Relaxed structures from a DFT study of the etch step (*N)2(*NH)Si(OH) + HF(g) + NH3(g) → (*N)2SiF(OH)···*NH2 + NH3(g) (HF adding across the Si-N back bond (to *NH), with NH3 as the proton's relay) on β-Si3N4(0001) with 6.0 OH and 6.0 NH per nm²

They can include metastable forms, forms that only their symmetry keeps from distorting, and reference structures, such as a clean host or a free molecule. Many lattices were held, and may come from another functional. Learned potentials proposed many of the starting structures, and made any amorphous part.

A slab (1 F, 40 H, 61 N, 9 O and 45 Si atoms), relaxed in r2SCAN+rVV10 with the first 60 atoms held:
156
Lattice="13.1581 0 0 -6.5791 11.3953 0 0 0 25" pbc="T T F"
H 10.907 0.976 6
H 6.859 1.361 6
H 1.971 1.461 6
H 4.328 4.775 6
H 0.28 5.159 6
H 8.55 5.26 6
H -2.251 8.573 6
H 6.859 8.958 6
H 1.971 9.058 6
H 4.546 1.866 6.36
H -0.657 2.727 6.36
H 9.269 3.005 6.359
H -2.033 5.664 6.36
H 5.922 6.525 6.36
H 2.689 6.803 6.359
H 4.546 9.463 6.36
H -0.657 10.323 6.36
H -3.89 10.602 6.359
N 8.772 0 7.197
Si 10.487 0.212 7.197
Si 7.731 1.379 7.197
Si 1.52 2.207 7.197
N -0.203 2.392 7.197
N 4.609 2.426 7.197
N 8.752 2.779 7.197
N 2.193 3.798 7.197
Si 3.908 4.011 7.197
Si 1.152 5.177 7.197
Si 8.099 6.006 7.197
N -1.97 6.225 7.197
N 6.376 6.191 7.197
N 2.173 6.577 7.197
N -4.386 7.597 7.197
Si -2.672 7.809 7.197
Si 7.731 8.975 7.197
Si 1.52 9.804 7.197
N -0.203 9.989 7.197
N 4.609 10.023 7.197
N -4.406 10.375 7.197
N 4.386 0 8.649
N 10.985 1.02 8.649
N 1.97 1.372 8.649
N 6.783 1.406 8.649
Si 5.059 1.591 8.649
Si -1.152 2.42 8.649
Si 9.251 3.586 8.649
N -2.193 3.799 8.649
N 4.406 4.818 8.649
N 0.203 5.205 8.649
N 8.549 5.171 8.649
Si -1.52 5.389 8.649
Si 5.427 6.218 8.649
Si 2.672 7.384 8.649
N 4.386 7.597 8.649
N -2.173 8.617 8.649
N 1.97 8.969 8.649
N 6.782 9.003 8.649
Si 5.059 9.188 8.649
Si -1.152 10.017 8.649
Si -3.908 11.183 8.649
Si 10.494 0.196 10.097
Si 7.739 1.382 10.099
Si 1.505 2.209 10.088
N -0.219 2.39 10.086
N 4.613 2.414 10.099
N 8.763 2.787 10.099
N 2.185 3.798 10.123
Si 3.908 4.004 10.105
Si 1.16 5.194 10.098
Si 8.089 6.013 10.103
N -1.96 6.215 10.097
N 6.358 6.193 10.102
N 2.183 6.594 10.103
N -4.385 7.605 10.116
Si -2.666 7.799 10.098
Si 7.738 8.989 10.1
Si 1.506 9.803 10.097
N -0.217 9.986 10.096
N 4.619 10.007 10.103
N -4.389 10.385 10.097
N 2.199 11.39 10.116
N 1.953 1.365 11.532
N 6.798 1.37 11.542
Si -1.168 2.414 11.537
N 10.996 1.004 11.554
Si 5.086 1.584 11.557
Si 9.242 3.617 11.554
N -2.187 3.806 11.632
N 4.369 4.819 11.553
N 0.222 5.246 11.557
N 8.567 5.207 11.55
Si -1.504 5.388 11.555
Si 5.41 6.202 11.568
Si 2.666 7.404 11.568
N -2.148 8.582 11.555
N 1.934 8.971 11.555
N 6.804 9.042 11.557
Si 5.083 9.189 11.571
Si -1.158 10.001 11.558
Si -3.897 11.192 11.554
N -2.185 11.386 11.643
N 4.381 7.607 11.666
N -0.146 2.449 12.903
N 4.561 2.45 12.921
N 8.75 2.735 12.92
N 6.428 6.222 12.925
Si 10.456 0.245 13.004
Si 7.718 1.393 13.02
Si 1.554 2.232 12.962
Si 3.923 4.017 13.039
Si 1.161 5.154 13.011
Si 8.105 6.014 13.03
N -2.004 6.224 12.99
N 2.177 6.538 12.993
Si -2.68 7.812 13.021
Si 7.734 8.952 13.027
Si 1.533 9.825 13.012
N -0.172 10.025 12.979
N 4.575 10.069 12.975
N -4.384 10.342 12.98
N 8.763 0.01 13.131
N -4.371 7.603 13.139
N 2.199 3.803 13.158
H -0.498 3.179 13.514
H -2.523 5.599 13.61
H 2.963 6.437 13.638
H 4.101 9.446 13.632
H -3.586 10.206 13.604
H -0.483 10.749 13.629
H 4.677 1.941 13.791
H 8.908 3.266 13.773
H 5.96 6.507 13.779
H 1.866 0.376 14.082
H -0.605 5.698 14.185
H 1.894 8.043 14.225
H -1.291 9.014 14.2
H 6.017 9.591 14.194
O 1.915 1.338 14.315
O 0.151 5.086 14.325
O 8.567 5.172 14.342
O -2.199 8.68 14.32
O 2.062 8.998 14.322
O 6.772 8.993 14.342
O 10.915 1.051 14.404
O 6.807 1.419 14.36
O 4.391 4.82 14.363
H 6.661 2.358 14.717
H 5.282 4.506 14.718
H 7.793 4.633 14.738
H 10.126 1.111 14.959
F 6.61 3.823 15.124
H -0.927 1.902 15.283
H 0.75 1.879 15.392
H -0.071 3.346 15.559
N -0.121 2.342 15.784
H -0.194 2.21 16.789

A slab (1 F, 40 H, 61 N, 9 O and 45 Si atoms), relaxed in r2SCAN+rVV10 with the first 60 atoms held:
156
Lattice="13.1581 0 0 -6.5791 11.3953 0 0 0 25" pbc="T T F"
H 10.907 0.976 6
H 6.859 1.361 6
H 1.971 1.461 6
H 4.328 4.775 6
H 0.28 5.159 6
H 8.55 5.26 6
H -2.251 8.573 6
H 6.859 8.958 6
H 1.971 9.058 6
H 4.546 1.866 6.36
H -0.657 2.727 6.36
H 9.269 3.005 6.359
H -2.033 5.664 6.36
H 5.922 6.525 6.36
H 2.689 6.803 6.359
H 4.546 9.463 6.36
H -0.657 10.323 6.36
H -3.89 10.602 6.359
N 8.772 0 7.197
Si 10.487 0.212 7.197
Si 7.731 1.379 7.197
Si 1.52 2.207 7.197
N -0.203 2.392 7.197
N 4.609 2.426 7.197
N 8.752 2.779 7.197
N 2.193 3.798 7.197
Si 3.908 4.011 7.197
Si 1.152 5.177 7.197
Si 8.099 6.006 7.197
N -1.97 6.225 7.197
N 6.376 6.191 7.197
N 2.173 6.577 7.197
N -4.386 7.597 7.197
Si -2.672 7.809 7.197
Si 7.731 8.975 7.197
Si 1.52 9.804 7.197
N -0.203 9.989 7.197
N 4.609 10.023 7.197
N -4.406 10.375 7.197
N 4.386 0 8.649
N 10.985 1.02 8.649
N 1.97 1.372 8.649
N 6.783 1.406 8.649
Si 5.059 1.591 8.649
Si -1.152 2.42 8.649
Si 9.251 3.586 8.649
N -2.193 3.799 8.649
N 4.406 4.818 8.649
N 0.203 5.205 8.649
N 8.549 5.171 8.649
Si -1.52 5.389 8.649
Si 5.427 6.218 8.649
Si 2.672 7.384 8.649
N 4.386 7.597 8.649
N -2.173 8.617 8.649
N 1.97 8.969 8.649
N 6.782 9.003 8.649
Si 5.059 9.188 8.649
Si -1.152 10.017 8.649
Si -3.908 11.183 8.649
Si 10.498 0.191 10.099
Si 7.738 1.382 10.101
Si 1.512 2.207 10.095
N -0.218 2.406 10.106
N 4.609 2.41 10.099
N 8.765 2.787 10.098
N 2.188 3.794 10.114
Si 3.911 4.001 10.1
Si 1.162 5.188 10.094
Si 8.087 6.015 10.101
N -1.959 6.216 10.095
N 6.359 6.19 10.099
N 2.177 6.592 10.101
N -4.386 7.605 10.11
Si -2.668 7.801 10.097
Si 7.736 8.989 10.1
Si 1.506 9.804 10.099
N -0.218 9.99 10.096
N 4.618 10.004 10.099
N -4.396 10.389 10.096
N 2.202 11.392 10.12
N 1.927 1.36 11.549
N 6.795 1.378 11.544
Si -1.21 2.421 11.518
N 4.371 4.814 11.546
N 8.562 5.207 11.545
N 11.016 0.989 11.559
Si 5.081 1.581 11.559
Si 9.226 3.62 11.555
N -2.195 3.813 11.642
N 0.218 5.212 11.55
Si -1.506 5.399 11.556
Si 5.411 6.197 11.565
Si 2.669 7.407 11.563
N -2.153 8.584 11.55
N 1.931 8.969 11.553
N 6.799 9.032 11.551
Si 5.079 9.18 11.567
Si -1.163 10.001 11.559
Si -3.908 11.184 11.562
N -2.194 11.386 11.644
N 4.381 7.597 11.651
N 4.532 2.443 12.919
N 8.752 2.723 12.91
N 6.425 6.211 12.924
Si 10.454 0.227 13.031
Si 7.721 1.382 13.021
Si 1.63 2.207 13.019
N -0.189 2.43 13.025
Si 3.912 4.02 13.026
Si 1.161 5.174 13.008
Si 8.104 6.006 13.032
N -2.009 6.235 12.979
N 2.182 6.542 12.983
Si -2.691 7.818 13.018
Si 7.723 8.938 13.025
Si 1.531 9.82 13.017
N -0.174 10.022 12.975
N 4.554 10.046 12.956
N -4.398 10.321 12.969
N 8.759 0.003 13.137
N 2.182 3.805 13.119
N -4.379 7.593 13.132
H -0.383 3.306 13.54
H -2.494 5.609 13.624
H 2.955 6.454 13.645
H 4.125 9.42 13.638
H -3.62 10.216 13.624
H -0.49 10.735 13.635
H -0.656 1.735 13.659
H 4.622 1.932 13.79
H 9.046 3.157 13.777
H 5.961 6.512 13.774
H 1.857 0.379 14.182
H -0.596 5.713 14.193
H -1.304 9.002 14.224
O 11.071 1.035 14.299
O 1.948 1.339 14.342
O 4.371 4.825 14.349
O 0.143 5.081 14.286
O 8.565 5.157 14.337
H 1.862 8.046 14.262
O -2.219 8.683 14.319
O 2.048 8.997 14.331
O 6.767 8.95 14.342
H 6.052 9.602 14.273
O 6.797 1.42 14.356
H 6.628 2.371 14.685
H 5.25 4.508 14.718
H 7.791 4.605 14.707
H 10.427 1.441 14.996
F 6.605 3.797 15.114
H 8.45 1.558 15.888
N 9.36 1.969 16.094
H 9.198 2.968 16.197
H 9.646 1.625 17.006

A slab (1 F, 40 H, 61 N, 9 O and 45 Si atoms), relaxed in r2SCAN+rVV10 with the first 60 atoms held:
156
Lattice="13.1581 0 0 -6.5791 11.3953 0 0 0 25" pbc="T T F"
H 10.907 0.976 6
H 6.859 1.361 6
H 1.971 1.461 6
H 4.328 4.775 6
H 0.28 5.159 6
H 8.55 5.26 6
H -2.251 8.573 6
H 6.859 8.958 6
H 1.971 9.058 6
H 4.546 1.866 6.36
H -0.657 2.727 6.36
H 9.269 3.005 6.359
H -2.033 5.664 6.36
H 5.922 6.525 6.36
H 2.689 6.803 6.359
H 4.546 9.463 6.36
H -0.657 10.323 6.36
H -3.89 10.602 6.359
N 8.772 0 7.197
Si 10.487 0.212 7.197
Si 7.731 1.379 7.197
Si 1.52 2.207 7.197
N -0.203 2.392 7.197
N 4.609 2.426 7.197
N 8.752 2.779 7.197
N 2.193 3.798 7.197
Si 3.908 4.011 7.197
Si 1.152 5.177 7.197
Si 8.099 6.006 7.197
N -1.97 6.225 7.197
N 6.376 6.191 7.197
N 2.173 6.577 7.197
N -4.386 7.597 7.197
Si -2.672 7.809 7.197
Si 7.731 8.975 7.197
Si 1.52 9.804 7.197
N -0.203 9.989 7.197
N 4.609 10.023 7.197
N -4.406 10.375 7.197
N 4.386 0 8.649
N 10.985 1.02 8.649
N 1.97 1.372 8.649
N 6.783 1.406 8.649
Si 5.059 1.591 8.649
Si -1.152 2.42 8.649
Si 9.251 3.586 8.649
N -2.193 3.799 8.649
N 4.406 4.818 8.649
N 0.203 5.205 8.649
N 8.549 5.171 8.649
Si -1.52 5.389 8.649
Si 5.427 6.218 8.649
Si 2.672 7.384 8.649
N 4.386 7.597 8.649
N -2.173 8.617 8.649
N 1.97 8.969 8.649
N 6.782 9.003 8.649
Si 5.059 9.188 8.649
Si -1.152 10.017 8.649
Si -3.908 11.183 8.649
N 8.776 0 10.124
Si 10.495 0.19 10.097
Si 7.734 1.386 10.109
Si 1.52 2.207 10.1
N -0.214 2.402 10.112
N 4.612 2.423 10.087
N 8.771 2.784 10.101
N 2.188 3.799 10.109
Si 3.908 4.005 10.092
Si 1.159 5.188 10.092
Si 8.089 6.008 10.097
N -1.969 6.204 10.097
N 6.361 6.191 10.097
N 2.171 6.595 10.101
N -4.385 7.596 10.112
Si -2.668 7.798 10.1
Si 7.737 8.983 10.1
Si 1.5 9.807 10.098
N -0.221 9.995 10.098
N 4.617 10.004 10.101
N -4.403 10.387 10.092
N 1.95 1.37 11.549
Si -1.185 2.403 11.535
N 4.364 4.837 11.534
N 0.205 5.201 11.54
N 8.555 5.178 11.537
N 6.796 8.998 11.545
N 4.381 0.006 11.614
N 11.018 0.984 11.562
N 6.787 1.421 11.559
Si 5.063 1.597 11.553
Si 9.232 3.598 11.568
Si -1.517 5.39 11.56
Si 5.415 6.209 11.559
Si 2.657 7.413 11.56
N -2.158 8.584 11.55
N 1.923 8.975 11.555
Si 5.085 9.174 11.565
Si -1.18 10.008 11.557
Si -3.911 11.178 11.563
N 10.97 3.787 11.683
N 4.373 7.598 11.656
N 4.525 2.476 12.904
N 6.424 6.163 12.922
N -4.405 10.294 12.923
Si 10.447 0.205 13.009
Si 7.687 1.368 13.046
Si 1.678 2.182 13.042
N 8.749 2.721 12.965
Si 3.888 4.03 12.977
Si 1.141 5.175 12.995
Si 8.107 6.003 13.01
N -2.014 6.236 12.97
N 2.147 6.559 12.978
Si -2.696 7.825 13.025
Si 7.731 8.937 13.023
Si 1.503 9.829 13.011
N -0.195 10.024 12.969
N 4.559 10.037 12.957
N 8.754 0.002 13.115
N -0.152 2.366 13.062
N 2.17 3.815 13.097
N 8.771 7.574 13.134
H 9.521 2.653 13.627
H -0.362 3.223 13.602
H -2.516 5.619 13.612
H 2.932 6.452 13.622
H 4.144 9.402 13.638
H -0.582 1.64 13.671
H 4.473 1.853 13.736
H -3.83 10.468 13.745
H -0.594 10.654 13.669
H 5.959 6.399 13.791
H -0.614 5.694 14.189
O 10.972 1.083 14.283
H 8.369 4.234 14.259
O 4.328 4.941 14.282
O 0.135 5.071 14.283
O 8.626 5.169 14.318
H 1.837 8.065 14.262
O 6.775 8.929 14.342
H -1.345 8.986 14.319
O 2.022 9.017 14.341
H 6.114 9.635 14.313
O 2.005 1.371 14.382
O 6.848 1.4 14.424
O -2.24 8.625 14.362
H 2.927 1.061 14.619
H 5.903 1.103 14.616
F 4.467 0.625 14.761
H 10.394 0.911 15.129
H 4.016 4.597 15.125
H 8.379 0.906 15.914
N 9.277 0.528 16.222
H 2.591 10.912 16.2
H 9.422 0.801 17.187

A slab (1 F, 40 H, 61 N, 9 O and 45 Si atoms), relaxed in r2SCAN+rVV10 with the first 60 atoms held:
156
Lattice="13.1581 0 0 -6.5791 11.3953 0 0 0 25" pbc="T T F"
H 10.907 0.976 6
H 6.859 1.361 6
H 1.971 1.461 6
H 4.328 4.775 6
H 0.28 5.159 6
H 8.55 5.26 6
H -2.251 8.573 6
H 6.859 8.958 6
H 1.971 9.058 6
H 4.546 1.866 6.36
H -0.657 2.727 6.36
H 9.269 3.005 6.359
H -2.033 5.664 6.36
H 5.922 6.525 6.36
H 2.689 6.803 6.359
H 4.546 9.463 6.36
H -0.657 10.323 6.36
H -3.89 10.602 6.359
N 8.772 0 7.197
Si 10.487 0.212 7.197
Si 7.731 1.379 7.197
Si 1.52 2.207 7.197
N -0.203 2.392 7.197
N 4.609 2.426 7.197
N 8.752 2.779 7.197
N 2.193 3.798 7.197
Si 3.908 4.011 7.197
Si 1.152 5.177 7.197
Si 8.099 6.006 7.197
N -1.97 6.225 7.197
N 6.376 6.191 7.197
N 2.173 6.577 7.197
N -4.386 7.597 7.197
Si -2.672 7.809 7.197
Si 7.731 8.975 7.197
Si 1.52 9.804 7.197
N -0.203 9.989 7.197
N 4.609 10.023 7.197
N -4.406 10.375 7.197
N 4.386 0 8.649
N 10.985 1.02 8.649
N 1.97 1.372 8.649
N 6.783 1.406 8.649
Si 5.059 1.591 8.649
Si -1.152 2.42 8.649
Si 9.251 3.586 8.649
N -2.193 3.799 8.649
N 4.406 4.818 8.649
N 0.203 5.205 8.649
N 8.549 5.171 8.649
Si -1.52 5.389 8.649
Si 5.427 6.218 8.649
Si 2.672 7.384 8.649
N 4.386 7.597 8.649
N -2.173 8.617 8.649
N 1.97 8.969 8.649
N 6.782 9.003 8.649
Si 5.059 9.188 8.649
Si -1.152 10.017 8.649
Si -3.908 11.183 8.649
Si 10.501 0.185 10.092
Si 7.754 1.373 10.082
N -0.221 2.404 10.091
N 4.626 2.427 10.093
N 8.764 2.782 10.088
N 2.188 3.778 10.132
Si 3.901 4.005 10.096
Si 1.16 5.167 10.095
Si 8.083 6.016 10.094
N -1.946 6.221 10.097
N 6.355 6.19 10.1
N 2.171 6.58 10.092
N -4.382 7.6 10.114
Si -2.663 7.804 10.101
Si 7.744 8.993 10.101
Si 1.499 9.796 10.098
N -0.223 9.998 10.101
N 4.623 10.001 10.103
N -4.389 10.394 10.105
N 2.206 11.38 10.115
Si 1.506 2.181 10.152
N 11.003 0.996 11.548
N 6.824 1.388 11.527
Si 5.113 1.616 11.546
Si -1.211 2.434 11.493
Si 9.226 3.617 11.539
N 4.343 4.842 11.54
N 8.534 5.185 11.534
N 1.926 8.948 11.549
N 6.8 8.989 11.546
N 1.884 1.352 11.633
N 10.942 3.819 11.618
N 0.223 5.166 11.556
Si -1.499 5.397 11.555
Si 5.41 6.204 11.563
Si 2.66 7.38 11.555
N -2.161 8.6 11.552
Si 5.09 9.17 11.564
Si -1.181 10.024 11.561
Si -3.92 11.204 11.588
N 4.39 0.037 11.657
N 4.374 7.595 11.661
N 4.789 2.575 12.934
N 8.768 2.724 12.94
N 6.42 6.159 12.931
N -4.408 10.28 12.933
Si 10.466 0.21 12.999
Si 7.75 1.348 12.982
N -0.247 2.493 12.956
Si 3.895 4.021 12.994
Si 1.181 5.084 13.014
Si 8.104 5.999 13.013
N -2.001 6.245 12.966
N 2.174 6.489 12.96
Si -2.696 7.829 13.022
Si 7.728 8.927 13.023
Si 1.519 9.798 12.999
N -0.18 10.019 12.971
N 4.574 10.043 12.955
N 2.187 11.37 13.124
N 2.197 3.696 13.225
N 8.773 7.568 13.151
Si 1.594 2.025 13.283
H -0.425 3.372 13.458
H -0.697 1.836 13.62
H 4.362 1.93 13.603
H 9.553 2.639 13.586
H -2.492 5.624 13.613
H 2.965 6.422 13.6
H 4.166 9.411 13.643
H -0.485 10.735 13.631
H 5.95 6.396 13.798
H -3.836 10.445 13.754
F 2.978 1.253 13.962
H 8.424 4.207 14.21
H -0.563 5.727 14.167
H 1.85 8.022 14.238
H -1.299 8.991 14.219
O 10.925 1.118 14.27
O 6.819 1.338 14.337
H 6.143 2.037 14.265
O 4.327 4.95 14.304
O 0.16 5.082 14.298
O 8.631 5.151 14.31
O -2.203 8.653 14.34
O 6.777 8.937 14.35
O 2.031 8.975 14.326
H 6.14 9.666 14.318
O 0.829 1.412 14.666
H 10.403 0.888 15.117
H 3.79 4.746 15.077
H 1.44 0.948 15.242
H 8.391 0.814 16.003
H 2.568 10.777 16.108
N 9.281 0.381 16.243
H 9.453 0.541 17.229

A slab (1 F, 40 H, 61 N, 9 O and 45 Si atoms), relaxed in r2SCAN+rVV10 with the first 60 atoms held:
156
Lattice="13.1581 0 0 -6.5791 11.3953 0 0 0 25" pbc="T T F"
H 10.907 0.976 6
H 6.859 1.361 6
H 1.971 1.461 6
H 4.328 4.775 6
H 0.28 5.159 6
H 8.55 5.26 6
H -2.251 8.573 6
H 6.859 8.958 6
H 1.971 9.058 6
H 4.546 1.866 6.36
H -0.657 2.727 6.36
H 9.269 3.005 6.359
H -2.033 5.664 6.36
H 5.922 6.525 6.36
H 2.689 6.803 6.359
H 4.546 9.463 6.36
H -0.657 10.323 6.36
H -3.89 10.602 6.359
N 8.772 0 7.197
Si 10.487 0.212 7.197
Si 7.731 1.379 7.197
Si 1.52 2.207 7.197
N -0.203 2.392 7.197
N 4.609 2.426 7.197
N 8.752 2.779 7.197
N 2.193 3.798 7.197
Si 3.908 4.011 7.197
Si 1.152 5.177 7.197
Si 8.099 6.006 7.197
N -1.97 6.225 7.197
N 6.376 6.191 7.197
N 2.173 6.577 7.197
N -4.386 7.597 7.197
Si -2.672 7.809 7.197
Si 7.731 8.975 7.197
Si 1.52 9.804 7.197
N -0.203 9.989 7.197
N 4.609 10.023 7.197
N -4.406 10.375 7.197
N 4.386 0 8.649
N 10.985 1.02 8.649
N 1.97 1.372 8.649
N 6.783 1.406 8.649
Si 5.059 1.591 8.649
Si -1.152 2.42 8.649
Si 9.251 3.586 8.649
N -2.193 3.799 8.649
N 4.406 4.818 8.649
N 0.203 5.205 8.649
N 8.549 5.171 8.649
Si -1.52 5.389 8.649
Si 5.427 6.218 8.649
Si 2.672 7.384 8.649
N 4.386 7.597 8.649
N -2.173 8.617 8.649
N 1.97 8.969 8.649
N 6.782 9.003 8.649
Si 5.059 9.188 8.649
Si -1.152 10.017 8.649
Si -3.908 11.183 8.649
N 8.772 0 10.121
Si 10.493 0.193 10.096
Si 7.74 1.391 10.098
Si 1.503 2.208 10.094
N -0.221 2.394 10.098
N 4.613 2.412 10.101
N 8.764 2.792 10.099
N 2.188 3.796 10.123
Si 3.909 4.001 10.102
Si 1.159 5.189 10.095
Si 8.09 6.011 10.096
N -1.961 6.21 10.099
N 6.362 6.19 10.1
N 2.181 6.589 10.097
N -4.384 7.602 10.114
Si -2.665 7.798 10.098
Si 7.738 8.988 10.101
Si 1.505 9.806 10.097
N -0.22 9.999 10.098
N 4.615 10.002 10.101
N -4.391 10.387 10.098
N 10.995 0.989 11.547
N 1.94 1.368 11.546
N 6.799 1.43 11.549
N 0.217 5.223 11.549
N 8.569 5.195 11.536
N -2.154 8.593 11.547
N 1.94 8.97 11.548
Si 5.079 1.597 11.568
Si -1.172 2.4 11.553
Si 9.244 3.612 11.559
N 4.388 4.803 11.553
Si -1.506 5.385 11.56
Si 5.422 6.196 11.568
Si 2.668 7.402 11.558
N 4.384 7.59 11.65
N 6.801 9.026 11.554
Si 5.081 9.174 11.567
Si -1.161 10.008 11.561
Si -3.909 11.193 11.562
N 4.388 0.006 11.664
N -2.191 3.796 11.66
N 6.444 6.179 12.922
Si 10.469 0.215 13.013
Si 7.734 1.364 13.014
Si 1.527 2.212 12.997
N -0.177 2.419 12.963
N 4.562 2.456 12.974
N 8.756 2.738 12.961
Si 3.896 4.04 13.029
Si 1.156 5.157 13.003
Si 8.122 6.02 13.008
N -1.994 6.24 12.98
N 2.177 6.531 12.966
Si -2.677 7.821 13.016
Si 7.725 8.944 13.03
Si 1.538 9.814 13.015
N -0.165 10.023 12.968
N 4.564 10.035 12.967
N -4.395 10.329 12.97
N 8.771 0.001 13.143
N -4.37 7.6 13.137
N 2.182 3.787 13.162
H 4.117 1.826 13.642
H 9.519 2.662 13.634
H -0.481 3.157 13.598
H -2.511 5.624 13.613
H 2.966 6.421 13.609
H 4.117 9.412 13.641
H -3.612 10.212 13.617
H -0.465 10.745 13.626
H 5.942 6.253 13.802
H 1.87 0.396 14.167
H 11.854 1.413 14.186
H -0.587 5.741 14.195
H 1.886 8.026 14.225
H -1.297 9.013 14.223
O 10.943 1.091 14.309
O 6.757 1.322 14.322
O 2.003 1.356 14.317
H 6.054 1.991 14.275
H 8.414 4.263 14.282
O 4.364 4.98 14.262
O 0.166 5.127 14.318
O 8.66 5.201 14.317
O -2.211 8.691 14.316
O 2.056 8.979 14.318
H 6.037 9.58 14.264
O 6.783 8.966 14.353
H 4.108 4.709 15.198
H 0.849 4.008 15.946
H 1.492 2.486 16.005
N 1.443 3.382 16.491
H 2.658 3.872 16.557
F 3.692 4.271 16.568
H 1.035 3.248 17.409

A slab (1 F, 40 H, 61 N, 9 O and 45 Si atoms), relaxed in r2SCAN+rVV10 with the first 60 atoms held:
156
Lattice="13.1581 0 0 -6.5791 11.3953 0 0 0 25" pbc="T T F"
H 10.907 0.976 6
H 6.859 1.361 6
H 1.971 1.461 6
H 4.328 4.775 6
H 0.28 5.159 6
H 8.55 5.26 6
H -2.251 8.573 6
H 6.859 8.958 6
H 1.971 9.058 6
H 4.546 1.866 6.36
H -0.657 2.727 6.36
H 9.269 3.005 6.359
H -2.033 5.664 6.36
H 5.922 6.525 6.36
H 2.689 6.803 6.359
H 4.546 9.463 6.36
H -0.657 10.323 6.36
H -3.89 10.602 6.359
N 8.772 0 7.197
Si 10.487 0.212 7.197
Si 7.731 1.379 7.197
Si 1.52 2.207 7.197
N -0.203 2.392 7.197
N 4.609 2.426 7.197
N 8.752 2.779 7.197
N 2.193 3.798 7.197
Si 3.908 4.011 7.197
Si 1.152 5.177 7.197
Si 8.099 6.006 7.197
N -1.97 6.225 7.197
N 6.376 6.191 7.197
N 2.173 6.577 7.197
N -4.386 7.597 7.197
Si -2.672 7.809 7.197
Si 7.731 8.975 7.197
Si 1.52 9.804 7.197
N -0.203 9.989 7.197
N 4.609 10.023 7.197
N -4.406 10.375 7.197
N 4.386 0 8.649
N 10.985 1.02 8.649
N 1.97 1.372 8.649
N 6.783 1.406 8.649
Si 5.059 1.591 8.649
Si -1.152 2.42 8.649
Si 9.251 3.586 8.649
N -2.193 3.799 8.649
N 4.406 4.818 8.649
N 0.203 5.205 8.649
N 8.549 5.171 8.649
Si -1.52 5.389 8.649
Si 5.427 6.218 8.649
Si 2.672 7.384 8.649
N 4.386 7.597 8.649
N -2.173 8.617 8.649
N 1.97 8.969 8.649
N 6.782 9.003 8.649
Si 5.059 9.188 8.649
Si -1.152 10.017 8.649
Si -3.908 11.183 8.649
N 8.772 0 10.124
Si 10.493 0.196 10.097
Si 7.738 1.39 10.098
Si 1.513 2.213 10.099
N -0.216 2.396 10.099
N 4.616 2.414 10.097
N 8.769 2.787 10.097
N 2.193 3.805 10.117
Si 3.914 4 10.097
Si 1.161 5.193 10.095
Si 8.084 6.007 10.097
N -1.97 6.206 10.096
N 6.358 6.19 10.099
N 2.183 6.594 10.101
N -4.383 7.594 10.116
Si -2.665 7.798 10.101
Si 7.738 8.981 10.096
Si 1.501 9.806 10.098
N -0.223 9.996 10.101
N 4.615 10.005 10.1
N -4.399 10.387 10.098
N 10.999 0.993 11.549
N 1.966 1.392 11.549
N 6.797 1.433 11.55
N 4.411 4.797 11.548
N 0.213 5.233 11.544
N 8.523 5.167 11.545
N 6.792 8.977 11.537
Si 5.072 1.589 11.561
Si -1.156 2.4 11.561
Si 9.248 3.6 11.557
Si -1.509 5.387 11.556
Si 5.414 6.205 11.563
Si 2.662 7.409 11.564
N -2.161 8.592 11.551
N 1.94 8.978 11.551
Si 5.083 9.178 11.561
Si -1.172 10.009 11.566
Si -3.923 11.197 11.566
N 4.382 0.006 11.652
N -2.187 3.793 11.666
N 4.381 7.595 11.664
N -4.446 10.317 12.92
Si 10.472 0.217 13.013
Si 7.728 1.361 13.015
Si 1.556 2.207 13.019
N -0.159 2.412 12.98
N 4.563 2.451 12.968
N 8.764 2.73 12.966
Si 3.883 4.026 13.013
Si 1.149 5.169 13.003
Si 8.114 6.007 13.013
N -2.02 6.241 12.965
N 6.409 6.206 12.972
N 2.172 6.543 12.973
Si -2.695 7.835 13.027
Si 7.73 8.946 13.008
Si 1.533 9.82 13.019
N -0.167 10.027 12.966
N 4.571 10.041 12.963
N 2.18 3.814 13.137
N 8.769 7.582 13.139
N 8.776 0.006 13.156
H 4.095 1.828 13.63
H 9.55 2.619 13.608
H -0.448 3.181 13.585
H -2.533 5.622 13.597
H 2.95 6.437 13.627
H 6.114 6.932 13.628
H 4.13 9.417 13.64
H -0.49 10.72 13.643
H -4.1 10.691 13.797
H 11.897 1.397 14.133
H -0.625 5.781 14.094
H 6.012 1.966 14.231
H 8.453 4.207 14.193
H 5.254 5.212 14.237
H 1.87 8.036 14.236
O 10.975 1.104 14.301
O 2.137 1.339 14.259
O 6.751 1.339 14.322
O 4.336 4.899 14.317
O 0.119 5.163 14.288
O 8.642 5.157 14.307
O -2.203 8.638 14.35
O 6.76 8.891 14.322
H -1.295 8.97 14.264
O 2.054 8.987 14.323
H 6.077 9.578 14.304
H 1.73 1.475 15.158
H -0.691 4.003 15.81
H 11.393 2.746 15.987
N -0.955 3.208 16.393
F 0.944 1.665 16.487
H 0.119 2.329 16.467
H -1.217 3.557 17.308
